Relaxed surfaces of Th2Sn5N2 (I4/mmm)

Miller indices refer to the conventional cell with roughly a = 4.2 Å, c = 25.0 Å. A slab's termination, or an adsorbate's site, needn't be the most stable one. Unless it was free, the lattice is the bulk crystal's, which may come from another functional.

A (001) slab (4 N, 10 Sn and 4 Th atoms), relaxed in r2SCAN+rVV10:
18
Lattice="4.063 0 0 0 8.1259 0 0 0 28.9179" pbc="T T F"
Sn 0 0.006 8.195
Sn 2.031 1.962 9.67
Sn 2.031 6.174 9.667
Sn 0 4.065 10.735
Sn 0 0.006 11.12
Th 2.031 2.039 13.317
Th 2.031 6.087 13.305
N 0 2.035 14.466
N 2.031 4.067 14.466
N 0 6.091 14.452
N 2.031 8.122 14.451
Th 0 4.071 15.613
Th 0 8.118 15.601
Sn 2.031 2.026 17.798
Sn 2.031 6.093 18.182
Sn 0 0.07 19.248
Sn 0 3.983 19.251
Sn 2.031 2.026 20.723

A (001) slab (2 N, 5 Sn and 2 Th atoms), relaxed in r2SCAN+rVV10 with the first 4 atoms held:
9
Lattice="4.063 0 0 0 4.063 0 0 0 27.1261" pbc="T T F"
Th 2.031 2.031 13.312
N 2.031 0 14.459
N 0 2.031 14.459
Th 0 0 15.606
Sn 0 0 8.139
Sn 2.031 2.031 9.621
Sn 0 0 11.061
Sn 2.031 2.031 18.059
Sn 0 0 19.227
